Relaxed structures: V3Sn on amorphous ZrO2

The learned potential PET-MAD made the oxide and the electrode by melting and quenching. DFT then relaxed the atoms toward forces of 0.1 eV/Å.

A periodic stack of oxide and electrode (O84Sn18V53Zr42), relaxed in r2SCAN:
197
Lattice="10.5 0 0 0 10.5 0 0 0 26.7381" pbc="T T T"
Zr 6.787 8.016 0.219
Zr 8.059 1.369 0.428
Zr 4.176 10.07 0.462
Zr 3.793 2.959 0.576
O 0.38 4.839 0.647
O 7.287 10.009 0.942
O 7.453 3.359 0.951
O 1.923 2.236 1.184
O 6.011 6.234 1.172
Zr 9.969 6.448 1.166
O 9.832 2.283 1.33
O 2.349 9.898 1.386
O 5.054 8.534 1.454
O 4.766 1.197 1.768
O 2.471 7.165 1.778
O 8.224 7.813 1.813
O 4.149 4.429 1.926
O 10.484 10.129 2.027
Zr 4.321 6.826 2.362
O 8.845 5.28 2.508
O 7.859 1.24 2.62
Zr 8.521 9.593 2.605
Zr 0.93 1.523 2.75
Zr 8.309 3.317 2.843
Zr 1.67 8.579 3.013
O 10.463 7.331 3.091
Zr 5.826 0.941 3.57
O 3.667 8.381 3.71
O 2.603 2.576 3.804
O 10.133 2.767 3.808
O 6.282 3.007 3.758
O 6.786 9.669 3.795
Zr 4.077 4.085 3.926
O 1.578 0.009 4.106
O 5.35 5.893 4.119
O 2.773 5.589 4.159
Zr 9.048 6.304 4.268
O 9.307 9.609 4.606
O 8.248 4.353 4.762
O 4.234 0.469 4.875
O 1.537 8.213 5.248
O 7.718 7.4 5.32
O 6.861 1.096 5.548
O 10.429 5.629 5.536
Zr 3.612 9.063 5.596
Zr 2.806 1.811 5.698
O 4.534 3.136 5.662
Zr 10.224 3.442 5.747
Zr 7.529 9.692 5.761
O 0.683 1.555 5.911
Zr 6.842 3.187 5.922
Zr 1.975 5.973 5.904
Zr 5.821 6.704 5.893
Zr 0.418 10.002 5.913
O 1.775 3.921 6.116
O 5.63 8.822 6.11
O 3.79 7.041 6.272
O 8.63 2.894 6.771
O 6.343 5.032 6.923
O 2.421 10.311 6.857
O 9.127 10.227 7.082
Sn 3.603 2.214 8.618
Sn 0.593 7.866 8.563
Sn 0.65 2.455 8.846
Sn 3.241 5.432 8.796
V 9.699 10.473 8.843
V 6.406 5.371 8.902
Sn 6.247 8.077 8.89
V 1.969 10.358 8.882
Sn 6.37 2.491 9.091
Sn 9.022 5.403 9.56
V 7.181 10.479 9.643
V 8.73 8.394 10.04
V 8.832 2.415 10.206
V 4.317 9.612 10.19
V 2.618 8.169 10.363
V 4.588 3.961 10.82
V 5.037 6.576 10.757
V 0.439 9.307 10.929
V 4.57 1.196 10.997
V 2.445 2.712 11.102
V 6.904 4.256 11.135
V 0.379 3.948 11.241
V 0.445 1.329 11.258
V 8.838 0.143 11.414
V 10.442 6.841 11.402
Sn 2.472 5.735 11.612
V 7.435 6.611 11.6
V 6.637 9.276 11.592
V 6.897 1.736 11.87
V 2.49 10.231 11.895
V 9.161 4.793 12.333
Sn 4.099 8.215 12.78
V 9.073 8.519 12.757
V 8.94 2.3 12.954
V 4.93 2.921 13.084
V 5.041 0.271 13.2
V 4.93 5.613 13.167
V 1.276 8.101 13.188
V 2.632 1.503 13.274
V 0.212 0.103 13.425
V 2.869 3.922 13.518
V 0.486 2.895 13.642
V 7.041 4.668 13.617
V 6.63 7.712 13.589
V 0.721 5.482 13.727
V 7.895 10.492 13.85
V 9.05 6.511 14.164
V 6.882 2.156 14.586
V 2.906 9.684 14.686
V 2.707 6.387 14.76
V 5.59 9.66 15.03
V 9.108 4.226 15.119
V 0.246 8.902 15.15
V 4.319 1.754 15.226
V 4.657 4.441 15.359
V 9.242 1.775 15.488
V 6.633 6.058 15.458
V 4.41 7.264 15.5
Sn 1.382 1.126 15.807
V 1.62 3.948 15.829
Sn 8.134 8.572 15.836
V 0.512 6.258 16.11
V 6.816 3.733 16.399
Sn 6.883 0.859 16.966
Sn 2.193 8.22 16.99
Sn 8.565 6.043 17.335
Sn 4.029 10.44 17.446
Sn 3.85 3.098 17.605
V 2.543 5.621 17.56
Sn 10.137 3.635 17.692
Sn 5.267 5.843 17.865
O 2.152 5.808 19.408
O 5.091 3.13 20.243
O 3.951 8.697 20.28
O 1.486 2.9 20.38
O 9.758 6.105 20.39
O 7.736 8.312 20.401
O 8.349 1.784 20.455
Zr 0.702 4.835 20.564
O 10.144 10.252 20.669
Zr 3.341 6.903 20.78
Zr 7.907 10.178 20.881
O 6.056 0.389 20.964
Zr 10.348 1.843 20.97
O 3.192 1.224 21.282
Zr 6.77 2.995 21.278
Zr 3.456 3.149 21.448
O 4.732 5.893 21.609
Zr 8.334 6.777 21.584
Zr 4.303 10.147 21.592
O 9.915 3.641 21.832
O 7.354 4.857 21.792
O 2.184 4.939 21.99
O 1.951 7.786 22.05
Zr 0.545 9.381 22.286
O 9.642 8.035 22.574
O 10.484 1.046 22.844
O 5.248 3.403 22.779
O 6.821 7.378 22.938
O 7.903 10.109 22.916
O 4.579 8.559 23.05
O 7.657 2.272 23.105
O 2.414 9.979 23.063
Zr 5.769 5.743 23.419
O 4.974 0.611 23.545
O 2.812 2.845 23.475
O 9.061 5.897 23.548
Zr 8.961 3.915 23.677
Zr 2.837 8.004 24.05
Zr 6.329 9.175 24.001
O 3.763 6.125 24.134
Zr 2.155 4.816 24.177
Zr 2.792 1.024 24.323
Zr 9.1 0.595 24.364
Zr 5.9 2.3 24.428
O 0.065 9.418 24.394
O 7.058 4.317 24.513
O 1.249 6.744 24.472
O 0.322 4.11 24.568
Zr 9.658 7.446 24.712
O 7.962 8.588 25.185
O 7.124 0.929 25.32
O 9.167 2.501 25.375
O 6.051 6.572 25.365
O 1.217 1.194 25.534
O 2.713 9.382 25.619
O 5.423 9.205 25.779
O 4.077 1.301 25.918
O 5.296 3.541 26.034
O 2.529 3.837 25.969
O 9.466 0.155 26.341
O 8.543 6.205 26.387
Zr 0.506 3.098 26.458
Zr 6.777 4.982 26.514
O 0.085 7.972 26.644
Zr 0.821 9.851 26.613

A periodic stack of oxide and electrode (O84Sn18V53Zr42), relaxed in r2SCAN:
197
Lattice="10.5 0 0 0 10.5 0 0 0 25.8281" pbc="T T T"
O 4.627 10.417 0.01
Zr 1.999 5.723 0.145
Zr 8.023 2.698 0.189
Zr 3.805 8.613 0.2
O 0.827 0.745 0.332
Zr 2.179 2.28 0.497
O 8.651 0.762 0.738
O 6.162 1.811 0.722
O 4.602 6.612 0.71
O 6.545 4.488 0.777
O 7.99 6.824 1.121
O 6.689 9.197 1.112
O 2.696 4.23 1.515
O 2.327 7.374 1.477
Zr 4.965 3.575 1.633
O 3.557 1.433 1.82
O 0.421 5.707 1.774
O 9.496 9.061 1.8
Zr 5.418 0.282 2.069
Zr 10.125 0.641 2.077
O 8.752 3.008 2.143
Zr 8.926 5.184 2.057
O 4.223 9.016 2.272
O 1.095 2.222 2.422
Zr 0.65 7.791 2.836
Zr 7.583 8.282 2.755
Zr 4.081 6.85 2.874
O 1.2 9.892 2.853
O 6.129 6.952 3.005
O 5.606 2.325 3.07
O 4.67 4.847 3.219
Zr 1.567 4.267 3.304
O 6.911 10.219 3.396
Zr 2.474 0.943 3.521
O 9.239 7.051 3.45
O 7.515 4.672 3.721
O 2.182 6.201 3.814
O 10.181 4.309 3.855
O 9.476 1.087 4.002
O 2.85 2.964 4.258
Zr 8.589 3.003 4.326
O 4.264 0.557 4.384
Zr 4.901 2.814 4.934
Zr 6.398 6.01 4.888
O 4.365 7.042 4.932
O 0.686 7.91 4.879
O 7.324 8.187 4.889
O 6.974 1.94 5.269
O 1.766 0.498 5.387
Zr 7.089 10.342 5.431
Zr 9.211 7.59 5.6
Zr 10.391 0.733 5.93
Zr 2.518 7 5.876
O 5.434 4.502 5.973
O 8.083 6.005 5.958
O 9.033 9.713 6.013
O 9.838 2.689 6.052
Zr 3.684 10.46 6.418
O 5.557 9.844 6.481
O 4.094 1.984 6.669
O 2.763 8.702 6.669
O 3.405 5.9 7.436
V 10.44 3.419 7.758
V 4.814 4.557 7.903
Sn 10.459 6.402 8.045
V 2.103 4.73 8.331
V 3.604 2.601 8.444
Sn 7.816 4.145 8.545
Sn 0.849 0.983 8.589
Sn 7.396 1.008 8.764
Sn 6.663 7.956 8.828
V 3.777 6.609 9.31
Sn 3.311 10.253 9.525
V 5.6 2.91 9.875
V 5.826 5.6 10.018
V 10.105 4.591 10.057
V 9.477 2.008 10.328
V 8.563 6.626 10.294
V 1.369 3.038 10.36
V 3.53 4.332 10.424
V 1.52 6.141 10.436
V 5.57 0.493 10.7
V 7.836 9.545 10.818
Sn 10.434 8.54 10.871
V 5.052 8.347 11.027
V 1.117 0.545 11.239
V 2.557 8.27 11.213
V 7.805 4.251 11.297
V 3.467 2.082 11.388
V 7.426 1.518 11.712
V 10.018 5.824 12.138
V 3.841 6.079 12.084
V 5.635 4.034 12.175
V 6.49 6.864 12.152
V 9.776 2.981 12.329
V 3.456 10.116 12.439
V 9.33 0.214 12.475
V 1.597 4.476 12.624
V 6.377 9.536 12.77
V 8.691 8.171 12.961
V 1.449 7.219 13.105
V 1.423 1.786 13.161
Sn 5.226 1.433 13.37
V 8.043 5.651 13.408
V 3.651 3.675 13.55
V 4.212 7.854 13.524
V 1.256 9.745 13.516
Sn 7.493 3.128 14.13
V 5.541 5.501 14.263
V 10.114 4.187 14.476
V 9.769 1.523 14.599
V 7.54 0.293 14.656
V 2.739 5.742 14.655
V 10.077 6.795 14.67
V 6.913 7.759 14.763
V 9.672 9.367 14.777
V 5.054 9.603 14.919
V 3.181 0.918 15.046
V 1.706 2.95 15.136
V 1.987 8.304 15.446
V 0.922 0.244 15.949
Sn 8.043 5.526 16.243
Sn 4.558 7.175 16.245
Sn 4.265 3.82 16.328
Sn 5.689 1.049 16.638
Sn 0.888 5.205 16.67
V 8.577 0.26 16.868
V 7.723 2.756 16.875
Sn 10.269 2.47 17.117
Sn 10.167 8.314 17.175
Sn 3.367 9.654 17.459
V 2.094 7.215 17.712
Sn 2.49 1.95 17.816
O 7.918 10.359 18.64
O 7.453 3.122 18.774
O 5.256 6.449 19.136
O 1.555 7.15 19.532
Zr 6.799 1.307 19.564
Zr 4.702 4.589 19.602
O 2.798 4.759 19.634
O 7.655 8.016 19.845
O 4.984 2.541 19.908
Zr 5.579 8.221 19.938
O 0.495 10.047 20.008
O 0.396 3.318 20.223
Zr 8.851 3.584 20.219
O 9.616 5.504 20.173
Zr 9.05 9.601 20.208
O 5.522 10.32 20.254
O 8.969 1.412 20.503
Zr 1.175 5.317 20.607
O 2.751 0.145 20.84
Zr 1.003 1.437 20.791
O 7.115 4.857 20.847
Zr 1.972 8.691 20.807
Zr 8.218 6.609 21.225
O 3.945 8.099 21.216
Zr 4.307 1.266 21.409
O 9.846 7.978 21.377
O 6.753 1.983 21.605
O 2.569 2.463 21.675
O 4.565 4.967 21.707
O 6.261 7.51 21.882
O 7.946 9.938 21.949
O 1.896 6.775 22.083
O 8.717 3.518 22.35
O 0.064 1.012 22.58
Zr 6.333 3.918 22.558
O 1.033 4.377 22.596
Zr 4.146 6.664 22.745
O 1.387 9.19 22.667
Zr 8.462 1.416 22.81
O 4.639 2.744 23.011
O 9.158 6.116 23.02
O 4.97 0.138 23.059
Zr 6.397 9.163 23.184
Zr 0.19 7.584 23.281
Zr 2.71 3.525 23.456
O 6.129 5.469 23.844
Zr 9.967 4.37 23.984
Zr 1.113 0.002 24.22
O 6.907 2.708 24.175
O 3.182 5.497 24.219
O 4.812 7.948 24.228
O 7.347 0.156 24.342
O 2.486 1.546 24.3
O 9.418 2.355 24.508
O 7.393 7.989 24.544
O 9.96 9.155 24.455
Zr 5.223 1.501 24.666
O 0.512 6.259 24.785
O 1.311 3.799 25.149
O 2.165 8.961 25.073
O 4.047 3.023 25.546
Zr 6.423 6.378 25.611
Zr 8.355 9.382 25.736
O 8.997 4.56 25.811

A periodic stack of oxide and electrode (O84Sn18V53Zr42), relaxed in r2SCAN:
197
Lattice="10.5 0 0 0 10.5 0 0 0 26.3568" pbc="T T T"
O 4.489 2.517 0.043
Zr 6.989 5.705 0.311
Zr 8.896 8.955 0.294
Zr 3.572 7.4 0.41
O 4.842 9.025 0.512
O 2.552 0.423 0.571
Zr 9.871 4.032 0.633
O 8.472 2.316 0.716
O 1.143 2.711 0.885
Zr 6.377 2.322 1.088
O 0.809 5.258 1.135
O 5.145 6.322 1.137
O 7.397 7.724 1.114
O 1.829 8.22 1.053
O 10.447 10.428 1.098
O 5.29 0.757 1.724
O 9.855 7.833 1.731
O 6.297 4.264 1.76
O 7.909 10.131 1.779
O 3.25 4.017 1.91
O 8.506 5.323 1.863
Zr 6.022 9.398 2.222
Zr 1.839 9.89 2.227
Zr 9.284 1.15 2.476
Zr 1.01 6.696 2.463
O 3.167 6.855 2.608
O 9.808 3.207 2.72
Zr 4.569 5.213 2.804
Zr 1.638 3.077 3.036
O 7.358 2.013 3.057
Zr 8.343 7.2 3.069
O 3.68 9.589 3.164
O 0.854 0.962 3.256
Zr 7.791 4.013 3.414
O 6.324 7.864 3.552
O 3.233 2.121 3.823
O 1.678 4.953 3.83
O 1.285 8.534 3.848
O 5.65 3.946 4.024
O 10.15 6.486 3.967
O 6.185 10.404 4.202
O 7.726 5.73 4.445
O 9.153 0.782 4.473
Zr 3.274 7.71 4.612
Zr 4.094 0.557 4.709
O 8.638 8.445 4.657
O 4.269 5.932 4.768
O 0.779 2.92 5.142
Zr 7.297 1.348 5.237
Zr 0.559 0.909 5.426
O 7.98 3.316 5.378
O 2.385 0.207 5.648
Zr 10.407 7.802 5.57
Zr 6.638 8.605 5.575
O 4.556 8.861 5.598
O 5.297 1.867 5.813
Zr 4.749 3.928 5.822
Zr 1.171 4.836 5.821
O 1.796 6.934 5.835
O 2.899 4.175 6.526
Zr 7.845 5.239 6.506
O 10.355 9.698 6.462
O 9.934 5.878 6.639
O 7.514 10.233 6.568
O 7.255 7.116 6.679
O 6.054 4.564 7.062
V 9.041 10.241 7.767
Sn 9.681 2.415 8.262
Sn 4.986 8.605 8.715
Sn 1.934 4.167 8.861
V 9.844 5.104 8.966
Sn 6.801 1.414 9.314
Sn 0.004 8.419 9.694
Sn 7.104 5.393 9.977
Sn 2.686 1.636 10.136
Sn 4.157 6.152 10.077
Sn 7.471 8.687 10.149
V 9.176 0.546 10.205
V 5.178 3.194 10.583
V 1.292 6.087 10.632
V 2.835 8.652 10.639
V 4.845 0.076 10.689
V 8.557 3.21 10.742
V 0.321 3.388 11.024
V 9.552 6 11.229
V 0.815 0.102 11.29
V 2.947 4.116 11.525
V 5.068 8.263 11.818
V 6.864 0.314 11.964
V 9.204 9.338 12.229
V 1.104 7.932 12.265
V 4.381 1.835 12.404
V 5.356 5.041 12.437
V 2.875 9.928 12.488
V 9.492 1.38 12.674
V 3.168 6.714 12.696
V 1.535 2.033 12.852
Sn 6.964 2.818 12.949
V 1.208 5.103 13.084
V 9.699 3.699 13.247
V 7.237 8.168 13.277
V 7.587 5.368 13.459
V 5.1 9.957 13.589
Sn 9.645 7.031 13.733
V 3.604 3.556 13.831
V 0.557 9.715 13.889
V 5.455 6.985 14.057
V 7.893 0.121 14.233
V 2.823 0.955 14.537
V 3.336 8.402 14.829
V 5.59 1.608 14.923
V 1.081 3.25 14.99
V 3.231 5.521 14.98
V 6.131 4.488 15.209
V 1.332 7.018 15.23
V 10.285 1.075 15.286
V 8.427 2.747 15.357
V 9.852 5.035 15.536
V 6.2 9.067 15.557
V 9.157 9.086 15.564
V 7.722 6.677 15.694
V 3.82 3.109 16.025
V 1.461 9.363 16.21
V 4.362 0.264 16.311
V 7.833 0.701 16.604
Sn 5.074 6.682 16.743
Sn 1.974 1.33 17.237
Sn 1.677 4.757 17.174
V 10.045 2.613 17.416
Sn 8.021 4.588 17.53
Sn 10.086 7.284 17.538
Sn 5.878 2.437 17.577
V 2.508 7.381 17.592
V 3.869 9.012 17.577
V 10.025 0.153 17.925
Sn 7.588 8.815 17.911
V 8.259 2.061 18.736
O 4.293 9.347 19.463
O 7.669 5.338 19.638
O 2.031 7.59 19.583
O 10.452 9.908 19.651
Zr 3.402 0.647 20.106
O 2.987 2.544 20.126
Zr 2.363 4.346 20.227
O 0.38 4.552 20.151
O 3.942 5.62 20.155
O 5.806 7.467 20.294
O 7.72 0.393 20.462
O 8.489 2.782 20.63
Zr 6.251 9.438 20.634
Zr 3.736 7.599 20.693
Zr 6.024 5.527 20.772
Zr 0.469 8.202 20.769
Zr 9.745 0.837 21.003
Zr 9.159 4.89 20.966
O 5.204 0.778 21.052
O 2.293 10.112 21.361
O 5.599 3.682 21.503
Zr 6.768 2.031 21.578
O 9.872 6.758 21.782
O 0.566 1.989 21.962
O 4.595 8.866 22.12
O 10.104 9.525 22.114
O 2.256 4.509 22.266
O 7.36 5.509 22.35
O 2.168 7.587 22.279
O 7.139 8.815 22.413
O 4.78 6.265 22.631
O 8.387 1.008 22.909
O 9.557 4.268 22.908
Zr 0.859 3.363 23.298
Zr 2.801 9.413 23.251
O 6.666 2.654 23.486
Zr 8.697 9.541 23.575
Zr 5.958 4.571 23.714
Zr 2.984 5.932 23.731
Zr 9.687 6.14 23.926
Zr 5.706 8.225 23.887
O 4.074 4.282 24.316
O 0.97 5.453 24.258
O 4.487 10.135 24.27
O 1.487 10.283 24.427
O 3.587 7.802 24.586
O 9.635 8.049 24.736
Zr 8.049 2.013 24.846
O 2.042 2.49 24.776
O 6.224 6.405 24.86
O 7.217 8.993 24.986
O 10.041 2.781 25.089
O 9.249 0.211 25.261
O 6.881 3.877 25.595
O 8.947 5.451 25.672
Zr 0.765 1.037 25.781
O 6.525 1.077 25.778
O 2.926 5.724 25.894
Zr 4.46 0.454 26.102
Zr 2.928 3.698 26.213
